Relaxed structures from a DFT study of an adlayer of Cp on N-terminated ε-TaN(10-11)

They can include metastable forms and reference structures, such as a clean host or a free molecule. Learned potentials proposed many of the starting structures, and made any amorphous part.

A slab (C5H5N48Ta48), relaxed in rev-vdW-DF2 with the first 56 atoms held:
106
Lattice="10.7408 0 0 0 10.4199 0 0 0 27.5" pbc="T T F"
N 3.712 1.023 6
N 9.083 3.628 6
N 3.712 6.233 6
N 9.083 8.838 6
Ta 5.541 0 6.553
Ta 0.17 2.605 6.553
Ta 5.541 5.21 6.553
Ta 0.17 7.815 6.553
Ta 2.224 0 6.961
N 7.594 0.559 6.961
Ta 7.594 2.605 6.961
N 2.224 3.164 6.961
Ta 2.224 5.21 6.961
N 7.594 5.769 6.961
Ta 7.594 7.815 6.961
N 2.224 8.374 6.961
Ta 9.648 0 7.369
Ta 4.277 2.605 7.369
Ta 9.648 5.21 7.369
Ta 4.277 7.815 7.369
N 0.735 1.023 7.922
N 6.106 3.628 7.922
N 0.735 6.233 7.922
N 6.106 8.838 7.922
N 5.292 1.023 8.447
N 10.662 3.628 8.447
N 5.292 6.233 8.447
N 10.662 8.838 8.447
Ta 7.12 0 9
Ta 1.75 2.605 9
Ta 7.12 5.21 9
Ta 1.75 7.815 9
Ta 3.803 0 9.408
N 9.174 0.559 9.408
Ta 9.174 2.605 9.408
N 3.803 3.164 9.408
Ta 3.803 5.21 9.408
N 9.174 5.769 9.408
Ta 9.174 7.815 9.408
N 3.803 8.374 9.408
Ta 0.486 0 9.816
Ta 5.857 2.605 9.816
Ta 0.486 5.21 9.816
Ta 5.857 7.815 9.816
N 2.315 1.023 10.369
N 7.685 3.628 10.369
N 2.315 6.233 10.369
N 7.685 8.838 10.369
N 6.872 1.023 10.894
N 1.501 3.628 10.894
N 6.872 6.233 10.894
N 1.501 8.838 10.894
Ta 8.7 0 11.447
Ta 3.33 2.605 11.447
Ta 8.7 5.21 11.447
Ta 3.33 7.815 11.447
Ta 5.392 5.203 11.848
Ta 0.025 7.79 11.838
Ta 5.381 10.414 11.836
N 10.735 0.557 11.872
Ta 0.012 2.6 11.858
N 5.392 3.16 11.858
N 0.011 5.75 11.854
N 5.382 8.373 11.854
Ta 2.047 0.003 12.267
Ta 7.445 2.609 12.284
Ta 2.072 5.202 12.252
Ta 7.442 7.811 12.268
N 3.894 1.019 12.784
N 9.26 3.64 12.798
N 3.904 6.233 12.788
N 9.302 8.834 12.809
N 3.065 3.614 13.31
N 3.051 8.824 13.319
N 8.405 0.986 13.41
N 8.431 6.226 13.354
Ta 4.984 2.627 13.935
Ta 10.348 5.198 13.927
Ta 4.964 7.844 13.928
Ta 10.333 10.415 13.955
Ta 1.52 2.623 14.241
Ta 1.546 7.753 14.219
N 1.621 0.607 14.314
N 6.993 3.224 14.3
Ta 6.854 5.232 14.267
N 1.635 5.74 14.311
N 6.985 8.382 14.314
Ta 6.842 10.389 14.35
Ta 3.703 0.047 14.591
Ta 3.725 5.239 14.589
Ta 9.098 7.858 14.62
Ta 9.069 2.593 14.675
N 0.037 3.563 15.127
N 0.126 8.735 15.08
N 5.271 1.024 15.166
N 5.36 6.201 15.162
C 8.776 10.007 16.072
C 9.752 0.751 16.178
H 0.032 0.555 16.523
C 7.496 0.12 16.561
H 9.094 9.042 16.558
C 9.006 1.859 16.845
H 6.666 9.905 16.882
C 7.672 1.448 17.006
H 6.875 2.065 17.42
H 9.478 2.668 17.402

A slab (C5H5N48Ta48), relaxed in rev-vdW-DF2 with the first 56 atoms held:
106
Lattice="10.7408 0 0 0 10.4199 0 0 0 27.5" pbc="T T F"
N 3.712 1.023 6
N 9.083 3.628 6
N 3.712 6.233 6
N 9.083 8.838 6
Ta 5.541 0 6.553
Ta 0.17 2.605 6.553
Ta 5.541 5.21 6.553
Ta 0.17 7.815 6.553
Ta 2.224 0 6.961
N 7.594 0.559 6.961
Ta 7.594 2.605 6.961
N 2.224 3.164 6.961
Ta 2.224 5.21 6.961
N 7.594 5.769 6.961
Ta 7.594 7.815 6.961
N 2.224 8.374 6.961
Ta 9.648 0 7.369
Ta 4.277 2.605 7.369
Ta 9.648 5.21 7.369
Ta 4.277 7.815 7.369
N 0.735 1.023 7.922
N 6.106 3.628 7.922
N 0.735 6.233 7.922
N 6.106 8.838 7.922
N 5.292 1.023 8.447
N 10.662 3.628 8.447
N 5.292 6.233 8.447
N 10.662 8.838 8.447
Ta 7.12 0 9
Ta 1.75 2.605 9
Ta 7.12 5.21 9
Ta 1.75 7.815 9
Ta 3.803 0 9.408
N 9.174 0.559 9.408
Ta 9.174 2.605 9.408
N 3.803 3.164 9.408
Ta 3.803 5.21 9.408
N 9.174 5.769 9.408
Ta 9.174 7.815 9.408
N 3.803 8.374 9.408
Ta 0.486 0 9.816
Ta 5.857 2.605 9.816
Ta 0.486 5.21 9.816
Ta 5.857 7.815 9.816
N 2.315 1.023 10.369
N 7.685 3.628 10.369
N 2.315 6.233 10.369
N 7.685 8.838 10.369
N 6.872 1.023 10.894
N 1.501 3.628 10.894
N 6.872 6.233 10.894
N 1.501 8.838 10.894
Ta 8.7 0 11.447
Ta 3.33 2.605 11.447
Ta 8.7 5.21 11.447
Ta 3.33 7.815 11.447
Ta 0.018 2.593 11.841
Ta 5.391 5.194 11.849
N 5.37 8.374 11.846
N 0.026 0.552 11.862
N 5.381 3.152 11.851
N 0.008 5.76 11.853
Ta 0.021 7.803 11.851
Ta 5.379 10.416 11.853
Ta 7.441 2.61 12.258
Ta 2.062 5.206 12.264
Ta 7.428 7.812 12.269
Ta 2.09 10.417 12.284
N 3.896 1.008 12.845
N 9.279 3.629 12.789
N 3.905 6.23 12.787
N 9.266 8.835 12.794
N 8.419 1.012 13.308
N 3.045 3.606 13.316
N 8.413 6.209 13.337
N 3.068 8.807 13.436
Ta 10.339 0.03 13.924
Ta 4.973 2.604 13.922
Ta 10.345 5.221 13.933
Ta 4.994 7.793 13.903
Ta 6.888 10.417 14.235
N 1.583 0.626 14.253
Ta 1.501 2.618 14.255
N 7.011 3.195 14.303
Ta 6.873 5.194 14.269
N 1.633 5.782 14.322
Ta 1.468 7.789 14.254
N 6.992 8.398 14.336
Ta 9.099 2.632 14.59
Ta 3.737 5.218 14.58
Ta 9.097 7.842 14.594
Ta 3.651 0.024 14.841
N 5.453 1.006 15.084
N 0.001 3.574 15.161
N 5.369 6.178 15.161
N 10.716 8.804 15.15
H 2.22 7.871 16.571
C 2.748 8.827 16.612
H 4.894 8.137 16.747
C 4.18 8.959 16.744
H 1.099 10.296 16.808
C 2.16 10.082 16.878
C 3.196 0.582 17.192
C 4.429 10.29 17.169
H 5.4 0.292 17.395
H 3.063 1.628 17.454

A slab (C5H5N48Ta48), relaxed in rev-vdW-DF2 with the first 56 atoms held:
106
Lattice="10.7408 0 0 0 10.4199 0 0 0 27.5" pbc="T T F"
N 3.712 1.023 6
N 9.083 3.628 6
N 3.712 6.233 6
N 9.083 8.838 6
Ta 5.541 0 6.553
Ta 0.17 2.605 6.553
Ta 5.541 5.21 6.553
Ta 0.17 7.815 6.553
Ta 2.224 0 6.961
N 7.594 0.559 6.961
Ta 7.594 2.605 6.961
N 2.224 3.164 6.961
Ta 2.224 5.21 6.961
N 7.594 5.769 6.961
Ta 7.594 7.815 6.961
N 2.224 8.374 6.961
Ta 9.648 0 7.369
Ta 4.277 2.605 7.369
Ta 9.648 5.21 7.369
Ta 4.277 7.815 7.369
N 0.735 1.023 7.922
N 6.106 3.628 7.922
N 0.735 6.233 7.922
N 6.106 8.838 7.922
N 5.292 1.023 8.447
N 10.662 3.628 8.447
N 5.292 6.233 8.447
N 10.662 8.838 8.447
Ta 7.12 0 9
Ta 1.75 2.605 9
Ta 7.12 5.21 9
Ta 1.75 7.815 9
Ta 3.803 0 9.408
N 9.174 0.559 9.408
Ta 9.174 2.605 9.408
N 3.803 3.164 9.408
Ta 3.803 5.21 9.408
N 9.174 5.769 9.408
Ta 9.174 7.815 9.408
N 3.803 8.374 9.408
Ta 0.486 0 9.816
Ta 5.857 2.605 9.816
Ta 0.486 5.21 9.816
Ta 5.857 7.815 9.816
N 2.315 1.023 10.369
N 7.685 3.628 10.369
N 2.315 6.233 10.369
N 7.685 8.838 10.369
N 6.872 1.023 10.894
N 1.501 3.628 10.894
N 6.872 6.233 10.894
N 1.501 8.838 10.894
Ta 8.7 0 11.447
Ta 3.33 2.605 11.447
Ta 8.7 5.21 11.447
Ta 3.33 7.815 11.447
N 0.014 0.563 11.832
Ta 5.39 5.202 11.846
Ta 5.381 10.418 11.84
Ta 0.007 2.602 11.859
N 5.388 3.162 11.854
N 0.008 5.757 11.863
Ta 0.021 7.799 11.86
N 5.384 8.379 11.857
Ta 7.444 2.616 12.28
Ta 2.063 5.209 12.26
Ta 7.447 7.815 12.266
Ta 2.07 10.414 12.265
N 3.908 1.025 12.794
N 9.252 3.629 12.817
N 3.902 6.235 12.787
N 9.278 8.836 12.791
N 8.403 0.958 13.344
N 3.042 3.614 13.331
N 3.044 8.8 13.347
N 8.421 6.205 13.369
Ta 10.369 0.004 13.856
Ta 4.987 2.624 13.94
Ta 10.341 5.176 13.94
Ta 4.981 7.848 13.931
N 1.641 0.593 14.323
Ta 1.5 2.611 14.251
N 6.977 3.217 14.303
Ta 6.841 5.216 14.254
N 1.624 5.793 14.316
Ta 1.5 7.803 14.273
N 6.999 8.382 14.289
Ta 6.912 0.019 14.479
Ta 3.735 0.053 14.602
Ta 3.712 5.263 14.588
Ta 9.036 2.49 14.652
Ta 9.016 7.867 14.654
N 0 3.54 15.146
N 5.313 1.038 15.216
N 5.357 6.189 15.161
N 0.033 8.858 15.239
C 9.819 0.73 16.028
C 8.342 0.981 16.291
C 10.103 9.621 16.37
C 7.702 10.063 16.542
H 10.516 1.356 16.602
C 8.727 8.973 16.598
H 8.057 1.764 17.021
H 0.042 9.58 17.24
H 6.875 10.046 17.26
H 8.692 8.333 17.495

A slab (C10H10N48Ta48), relaxed in rev-vdW-DF2 with the first 56 atoms held:
116
Lattice="10.7408 0 0 0 10.4199 0 0 0 27.5" pbc="T T F"
N 3.712 1.023 6
N 9.083 3.628 6
N 3.712 6.233 6
N 9.083 8.838 6
Ta 5.541 0 6.553
Ta 0.17 2.605 6.553
Ta 5.541 5.21 6.553
Ta 0.17 7.815 6.553
Ta 2.224 0 6.961
N 7.594 0.559 6.961
Ta 7.594 2.605 6.961
N 2.224 3.164 6.961
Ta 2.224 5.21 6.961
N 7.594 5.769 6.961
Ta 7.594 7.815 6.961
N 2.224 8.374 6.961
Ta 9.648 0 7.369
Ta 4.277 2.605 7.369
Ta 9.648 5.21 7.369
Ta 4.277 7.815 7.369
N 0.735 1.023 7.922
N 6.106 3.628 7.922
N 0.735 6.233 7.922
N 6.106 8.838 7.922
N 5.292 1.023 8.447
N 10.662 3.628 8.447
N 5.292 6.233 8.447
N 10.662 8.838 8.447
Ta 7.12 0 9
Ta 1.75 2.605 9
Ta 7.12 5.21 9
Ta 1.75 7.815 9
Ta 3.803 0 9.408
N 9.174 0.559 9.408
Ta 9.174 2.605 9.408
N 3.803 3.164 9.408
Ta 3.803 5.21 9.408
N 9.174 5.769 9.408
Ta 9.174 7.815 9.408
N 3.803 8.374 9.408
Ta 0.486 0 9.816
Ta 5.857 2.605 9.816
Ta 0.486 5.21 9.816
Ta 5.857 7.815 9.816
N 2.315 1.023 10.369
N 7.685 3.628 10.369
N 2.315 6.233 10.369
N 7.685 8.838 10.369
N 6.872 1.023 10.894
N 1.501 3.628 10.894
N 6.872 6.233 10.894
N 1.501 8.838 10.894
Ta 8.7 0 11.447
Ta 3.33 2.605 11.447
Ta 8.7 5.21 11.447
Ta 3.33 7.815 11.447
N 5.381 3.169 11.846
Ta 5.381 5.214 11.849
Ta 0.022 7.792 11.828
N 5.383 8.366 11.847
Ta 5.383 10.41 11.834
N 10.734 0.553 11.868
Ta 0.011 2.599 11.853
N 0.027 5.75 11.86
Ta 2.043 0.001 12.262
Ta 7.435 2.608 12.284
Ta 2.096 5.202 12.269
Ta 7.446 7.819 12.257
N 3.897 1.019 12.778
N 9.255 3.637 12.795
N 3.894 6.22 12.84
N 9.303 8.834 12.803
N 8.437 6.234 13.323
N 3.053 8.823 13.301
N 8.405 0.986 13.415
N 3.084 3.602 13.416
Ta 4.99 2.58 13.898
Ta 10.331 5.208 13.922
Ta 4.962 7.821 13.915
Ta 10.326 10.401 13.952
Ta 1.493 2.592 14.21
Ta 6.88 5.229 14.233
N 1.588 5.777 14.237
Ta 1.546 7.767 14.206
N 1.611 0.58 14.312
N 6.981 3.216 14.308
N 6.99 8.38 14.294
Ta 6.851 10.378 14.354
Ta 3.705 0.02 14.575
Ta 9.094 7.842 14.612
Ta 9.061 2.599 14.673
Ta 3.649 5.23 14.841
N 0.016 3.563 15.113
N 5.44 6.23 15.088
N 0.117 8.725 15.085
N 5.268 1.009 15.165
C 8.77 10.001 16.07
C 9.753 0.74 16.176
H 0.033 0.534 16.514
H 9.084 9.031 16.548
C 7.495 0.118 16.57
H 2.25 2.662 16.554
C 2.762 3.624 16.625
H 4.912 2.971 16.767
C 4.187 3.781 16.772
H 1.085 5.066 16.779
C 9.018 1.846 16.855
C 2.149 4.871 16.871
H 6.66 9.906 16.888
C 7.686 1.439 17.029
C 4.411 5.121 17.182
C 3.166 5.812 17.187
H 9.496 2.654 17.409
H 5.375 5.565 17.4
H 3.015 6.86 17.432
H 6.906 2.054 17.479

A slab (C10H10N48Ta48), relaxed in rev-vdW-DF2 with the first 56 atoms held:
116
Lattice="10.7408 0 0 0 10.4199 0 0 0 27.5" pbc="T T F"
N 3.712 1.023 6
N 9.083 3.628 6
N 3.712 6.233 6
N 9.083 8.838 6
Ta 5.541 0 6.553
Ta 0.17 2.605 6.553
Ta 5.541 5.21 6.553
Ta 0.17 7.815 6.553
Ta 2.224 0 6.961
N 7.594 0.559 6.961
Ta 7.594 2.605 6.961
N 2.224 3.164 6.961
Ta 2.224 5.21 6.961
N 7.594 5.769 6.961
Ta 7.594 7.815 6.961
N 2.224 8.374 6.961
Ta 9.648 0 7.369
Ta 4.277 2.605 7.369
Ta 9.648 5.21 7.369
Ta 4.277 7.815 7.369
N 0.735 1.023 7.922
N 6.106 3.628 7.922
N 0.735 6.233 7.922
N 6.106 8.838 7.922
N 5.292 1.023 8.447
N 10.662 3.628 8.447
N 5.292 6.233 8.447
N 10.662 8.838 8.447
Ta 7.12 0 9
Ta 1.75 2.605 9
Ta 7.12 5.21 9
Ta 1.75 7.815 9
Ta 3.803 0 9.408
N 9.174 0.559 9.408
Ta 9.174 2.605 9.408
N 3.803 3.164 9.408
Ta 3.803 5.21 9.408
N 9.174 5.769 9.408
Ta 9.174 7.815 9.408
N 3.803 8.374 9.408
Ta 0.486 0 9.816
Ta 5.857 2.605 9.816
Ta 0.486 5.21 9.816
Ta 5.857 7.815 9.816
N 2.315 1.023 10.369
N 7.685 3.628 10.369
N 2.315 6.233 10.369
N 7.685 8.838 10.369
N 6.872 1.023 10.894
N 1.501 3.628 10.894
N 6.872 6.233 10.894
N 1.501 8.838 10.894
Ta 8.7 0 11.447
Ta 3.33 2.605 11.447
Ta 8.7 5.21 11.447
Ta 3.33 7.815 11.447
Ta 0.017 2.586 11.825
Ta 5.37 5.213 11.846
Ta 5.399 10.397 11.831
N 0.014 0.544 11.852
N 5.369 3.171 11.869
N 0.006 5.77 11.869
Ta 0.015 7.816 11.851
N 5.396 8.354 11.856
Ta 7.423 2.61 12.265
Ta 2.056 5.215 12.285
Ta 7.453 7.806 12.268
Ta 2.078 10.415 12.254
N 3.937 1.019 12.803
N 9.291 3.623 12.789
N 3.878 6.242 12.784
N 9.261 8.849 12.79
N 8.437 1.021 13.329
N 3.08 8.838 13.322
N 3.042 3.59 13.397
N 8.432 6.2 13.389
Ta 4.959 2.597 13.949
Ta 10.332 5.203 13.935
Ta 4.974 7.793 13.929
Ta 10.333 10.415 13.922
Ta 1.515 7.847 14.236
Ta 6.917 10.369 14.214
N 1.621 0.514 14.295
Ta 1.512 2.522 14.301
N 6.971 3.189 14.303
Ta 6.882 5.201 14.321
N 1.611 5.837 14.289
N 6.991 8.363 14.284
Ta 3.73 0.028 14.61
Ta 9.073 2.651 14.609
Ta 3.677 5.203 14.687
Ta 9.06 7.81 14.673
N 5.495 0.914 15.081
N 0.01 3.555 15.069
N 5.305 6.194 15.126
N 0.033 8.785 15.125
C 3.391 2.133 16.051
C 8.703 4.872 16.11
C 4.343 3.319 16.171
C 9.722 5.995 16.184
H 3.747 1.17 16.521
H 5.356 3.121 16.539
H 0.008 5.771 16.486
C 2.112 2.612 16.589
H 8.982 3.885 16.564
C 7.458 5.457 16.599
H 1.276 1.954 16.839
C 3.564 4.407 16.843
H 6.601 4.868 16.93
C 9.039 7.131 16.864
C 7.688 6.783 17.031
C 2.254 3.923 17.056
H 6.92 7.439 17.441
H 9.55 7.935 17.392
H 1.456 4.499 17.525
H 4.02 5.188 17.453

A slab (C10H10N48Ta48), relaxed in rev-vdW-DF2 with the first 56 atoms held:
116
Lattice="10.7408 0 0 0 10.4199 0 0 0 27.5" pbc="T T F"
N 3.712 1.023 6
N 9.083 3.628 6
N 3.712 6.233 6
N 9.083 8.838 6
Ta 5.541 0 6.553
Ta 0.17 2.605 6.553
Ta 5.541 5.21 6.553
Ta 0.17 7.815 6.553
Ta 2.224 0 6.961
N 7.594 0.559 6.961
Ta 7.594 2.605 6.961
N 2.224 3.164 6.961
Ta 2.224 5.21 6.961
N 7.594 5.769 6.961
Ta 7.594 7.815 6.961
N 2.224 8.374 6.961
Ta 9.648 0 7.369
Ta 4.277 2.605 7.369
Ta 9.648 5.21 7.369
Ta 4.277 7.815 7.369
N 0.735 1.023 7.922
N 6.106 3.628 7.922
N 0.735 6.233 7.922
N 6.106 8.838 7.922
N 5.292 1.023 8.447
N 10.662 3.628 8.447
N 5.292 6.233 8.447
N 10.662 8.838 8.447
Ta 7.12 0 9
Ta 1.75 2.605 9
Ta 7.12 5.21 9
Ta 1.75 7.815 9
Ta 3.803 0 9.408
N 9.174 0.559 9.408
Ta 9.174 2.605 9.408
N 3.803 3.164 9.408
Ta 3.803 5.21 9.408
N 9.174 5.769 9.408
Ta 9.174 7.815 9.408
N 3.803 8.374 9.408
Ta 0.486 0 9.816
Ta 5.857 2.605 9.816
Ta 0.486 5.21 9.816
Ta 5.857 7.815 9.816
N 2.315 1.023 10.369
N 7.685 3.628 10.369
N 2.315 6.233 10.369
N 7.685 8.838 10.369
N 6.872 1.023 10.894
N 1.501 3.628 10.894
N 6.872 6.233 10.894
N 1.501 8.838 10.894
Ta 8.7 0 11.447
Ta 3.33 2.605 11.447
Ta 8.7 5.21 11.447
Ta 3.33 7.815 11.447
Ta 0.019 2.596 11.839
N 5.368 3.159 11.843
Ta 5.383 5.202 11.845
Ta 0.019 7.806 11.839
N 5.368 8.368 11.843
Ta 5.383 10.412 11.845
N 0.023 0.551 11.86
N 0.023 5.761 11.86
Ta 7.433 2.61 12.26
Ta 2.083 5.203 12.278
Ta 7.432 7.819 12.26
Ta 2.083 10.413 12.279
N 3.903 1.005 12.833
N 9.271 3.629 12.791
N 3.902 6.215 12.832
N 9.271 8.839 12.791
N 8.424 1.015 13.305
N 8.423 6.225 13.305
N 3.072 3.602 13.415
N 3.072 8.812 13.415
Ta 10.329 0.029 13.928
Ta 4.991 2.552 13.896
Ta 10.329 5.239 13.928
Ta 4.99 7.762 13.897
N 1.583 0.607 14.245
Ta 1.476 2.6 14.233
Ta 6.904 5.19 14.227
N 1.583 5.817 14.245
Ta 1.477 7.81 14.234
Ta 6.905 10.4 14.227
N 6.995 3.183 14.321
N 6.994 8.392 14.322
Ta 9.098 2.628 14.593
Ta 9.098 7.839 14.594
Ta 3.649 0.004 14.825
Ta 3.646 5.215 14.826
N 5.459 0.979 15.084
N 5.457 6.187 15.084
N 10.71 3.592 15.152
N 10.709 8.803 15.152
H 2.083 2.719 16.47
C 2.697 3.62 16.518
H 4.775 7.947 16.538
H 2.053 7.958 16.474
C 2.688 8.845 16.515
H 4.8 2.763 16.552
C 4.142 3.63 16.615
C 4.134 8.827 16.607
H 1.191 0.015 16.904
C 2.213 4.889 16.906
H 1.167 5.182 16.888
C 2.232 10.122 16.913
C 4.499 4.899 17.142
C 4.518 10.085 17.137
C 3.36 0.473 17.284
C 3.324 5.685 17.276
H 5.535 10.398 17.348
H 5.507 5.232 17.359
H 3.341 1.479 17.686
H 3.282 6.692 17.675

A slab (C10H10N48Ta48), relaxed in rev-vdW-DF2 with the first 56 atoms held:
116
Lattice="10.7408 0 0 0 10.4199 0 0 0 27.5" pbc="T T F"
N 3.712 1.023 6
N 9.083 3.628 6
N 3.712 6.233 6
N 9.083 8.838 6
Ta 5.541 0 6.553
Ta 0.17 2.605 6.553
Ta 5.541 5.21 6.553
Ta 0.17 7.815 6.553
Ta 2.224 0 6.961
N 7.594 0.559 6.961
Ta 7.594 2.605 6.961
N 2.224 3.164 6.961
Ta 2.224 5.21 6.961
N 7.594 5.769 6.961
Ta 7.594 7.815 6.961
N 2.224 8.374 6.961
Ta 9.648 0 7.369
Ta 4.277 2.605 7.369
Ta 9.648 5.21 7.369
Ta 4.277 7.815 7.369
N 0.735 1.023 7.922
N 6.106 3.628 7.922
N 0.735 6.233 7.922
N 6.106 8.838 7.922
N 5.292 1.023 8.447
N 10.662 3.628 8.447
N 5.292 6.233 8.447
N 10.662 8.838 8.447
Ta 7.12 0 9
Ta 1.75 2.605 9
Ta 7.12 5.21 9
Ta 1.75 7.815 9
Ta 3.803 0 9.408
N 9.174 0.559 9.408
Ta 9.174 2.605 9.408
N 3.803 3.164 9.408
Ta 3.803 5.21 9.408
N 9.174 5.769 9.408
Ta 9.174 7.815 9.408
N 3.803 8.374 9.408
Ta 0.486 0 9.816
Ta 5.857 2.605 9.816
Ta 0.486 5.21 9.816
Ta 5.857 7.815 9.816
N 2.315 1.023 10.369
N 7.685 3.628 10.369
N 2.315 6.233 10.369
N 7.685 8.838 10.369
N 6.872 1.023 10.894
N 1.501 3.628 10.894
N 6.872 6.233 10.894
N 1.501 8.838 10.894
Ta 8.7 0 11.447
Ta 3.33 2.605 11.447
Ta 8.7 5.21 11.447
Ta 3.33 7.815 11.447
Ta 0.019 2.596 11.839
N 5.368 3.159 11.843
Ta 5.383 5.202 11.845
Ta 0.019 7.806 11.839
N 5.368 8.369 11.843
Ta 5.383 10.412 11.845
N 0.023 0.551 11.86
N 0.023 5.761 11.86
Ta 7.432 2.61 12.26
Ta 2.083 5.203 12.279
Ta 7.433 7.82 12.26
Ta 2.083 10.413 12.278
N 3.902 1.006 12.833
N 9.271 3.629 12.791
N 3.903 6.216 12.833
N 9.271 8.839 12.791
N 8.423 1.015 13.305
N 8.424 6.225 13.305
N 3.072 3.602 13.415
N 3.072 8.812 13.415
Ta 10.329 0.029 13.928
Ta 4.99 2.552 13.897
Ta 10.329 5.239 13.928
Ta 4.991 7.763 13.896
N 1.582 0.607 14.244
Ta 1.476 2.601 14.234
Ta 6.904 5.19 14.227
N 1.583 5.817 14.245
Ta 1.476 7.81 14.233
Ta 6.903 10.401 14.228
N 6.994 3.183 14.322
N 6.995 8.393 14.321
Ta 9.098 2.629 14.594
Ta 9.098 7.839 14.593
Ta 3.646 0.006 14.827
Ta 3.649 5.216 14.826
N 5.457 0.978 15.084
N 5.459 6.189 15.084
N 10.709 3.593 15.152
N 10.71 8.803 15.152
H 4.774 2.742 16.542
H 2.053 2.753 16.474
C 2.688 3.64 16.517
H 2.081 7.932 16.471
C 2.695 8.833 16.52
C 4.134 3.621 16.61
H 4.798 7.976 16.555
C 4.14 8.844 16.617
C 2.232 4.917 16.913
H 1.191 5.23 16.903
C 2.211 10.102 16.906
H 1.165 10.395 16.887
C 4.518 4.88 17.139
C 4.497 10.112 17.142
C 3.322 0.48 17.275
H 5.534 5.194 17.35
C 3.359 5.688 17.284
H 5.505 0.026 17.36
H 3.279 1.486 17.674
H 3.34 6.695 17.685

A slab (C15H15N48Ta48), relaxed in rev-vdW-DF2 with the first 56 atoms held:
126
Lattice="10.7408 0 0 0 10.4199 0 0 0 27.5" pbc="T T F"
N 3.712 1.023 6
N 9.083 3.628 6
N 3.712 6.233 6
N 9.083 8.838 6
Ta 5.541 0 6.553
Ta 0.17 2.605 6.553
Ta 5.541 5.21 6.553
Ta 0.17 7.815 6.553
Ta 2.224 0 6.961
N 7.594 0.559 6.961
Ta 7.594 2.605 6.961
N 2.224 3.164 6.961
Ta 2.224 5.21 6.961
N 7.594 5.769 6.961
Ta 7.594 7.815 6.961
N 2.224 8.374 6.961
Ta 9.648 0 7.369
Ta 4.277 2.605 7.369
Ta 9.648 5.21 7.369
Ta 4.277 7.815 7.369
N 0.735 1.023 7.922
N 6.106 3.628 7.922
N 0.735 6.233 7.922
N 6.106 8.838 7.922
N 5.292 1.023 8.447
N 10.662 3.628 8.447
N 5.292 6.233 8.447
N 10.662 8.838 8.447
Ta 7.12 0 9
Ta 1.75 2.605 9
Ta 7.12 5.21 9
Ta 1.75 7.815 9
Ta 3.803 0 9.408
N 9.174 0.559 9.408
Ta 9.174 2.605 9.408
N 3.803 3.164 9.408
Ta 3.803 5.21 9.408
N 9.174 5.769 9.408
Ta 9.174 7.815 9.408
N 3.803 8.374 9.408
Ta 0.486 0 9.816
Ta 5.857 2.605 9.816
Ta 0.486 5.21 9.816
Ta 5.857 7.815 9.816
N 2.315 1.023 10.369
N 7.685 3.628 10.369
N 2.315 6.233 10.369
N 7.685 8.838 10.369
N 6.872 1.023 10.894
N 1.501 3.628 10.894
N 6.872 6.233 10.894
N 1.501 8.838 10.894
Ta 8.7 0 11.447
Ta 3.33 2.605 11.447
Ta 8.7 5.21 11.447
Ta 3.33 7.815 11.447
Ta 0.021 2.591 11.836
N 5.367 3.153 11.837
Ta 5.383 5.199 11.843
N 0.013 5.765 11.846
Ta 0.006 7.813 11.838
N 5.384 8.368 11.844
Ta 5.381 10.414 11.839
N 0.024 0.544 11.853
Ta 7.429 2.606 12.256
Ta 2.078 5.207 12.281
Ta 7.455 7.822 12.278
Ta 2.087 10.417 12.269
N 3.903 1.004 12.829
N 9.272 3.623 12.784
N 3.896 6.211 12.834
N 9.263 8.824 12.838
N 8.425 1.011 13.297
N 3.067 3.601 13.416
N 8.445 6.215 13.404
N 3.084 8.816 13.399
Ta 4.982 2.547 13.892
Ta 10.342 5.189 13.891
Ta 4.992 7.757 13.882
Ta 10.33 10.415 13.914
N 1.594 0.596 14.23
Ta 1.488 2.582 14.24
Ta 6.882 5.163 14.189
Ta 1.488 7.809 14.178
Ta 6.895 10.418 14.215
N 6.989 3.158 14.321
N 1.572 5.815 14.261
N 6.957 8.43 14.257
Ta 9.098 2.612 14.58
Ta 3.64 0.008 14.832
Ta 3.664 5.21 14.826
Ta 9.036 7.832 14.843
N 5.445 0.978 15.092
N 5.437 6.196 15.074
N 0.047 8.826 15.077
N 10.713 3.579 15.154
H 2.065 7.959 16.436
H 4.786 2.728 16.544
H 2.061 2.753 16.479
C 2.704 3.635 16.525
H 7.504 5.356 16.538
C 2.671 8.858 16.539
C 4.149 3.609 16.621
C 8.079 6.277 16.634
H 4.723 7.96 16.562
C 4.107 8.851 16.646
H 10.14 5.435 16.741
C 9.507 6.317 16.768
H 6.536 7.853 16.838
H 1.159 0.029 16.87
C 2.26 4.913 16.929
H 1.228 5.238 16.93
C 7.574 7.563 16.909
C 2.199 10.133 16.912
C 4.537 4.864 17.152
C 9.845 7.625 17.194
C 8.662 8.413 17.232
C 4.485 10.115 17.165
C 3.319 0.496 17.29
C 3.385 5.679 17.303
H 5.497 0.022 17.377
H 5.551 5.171 17.381
H 0.101 7.989 17.417
H 8.602 9.47 17.477
H 3.288 1.504 17.683
H 3.368 6.687 17.701
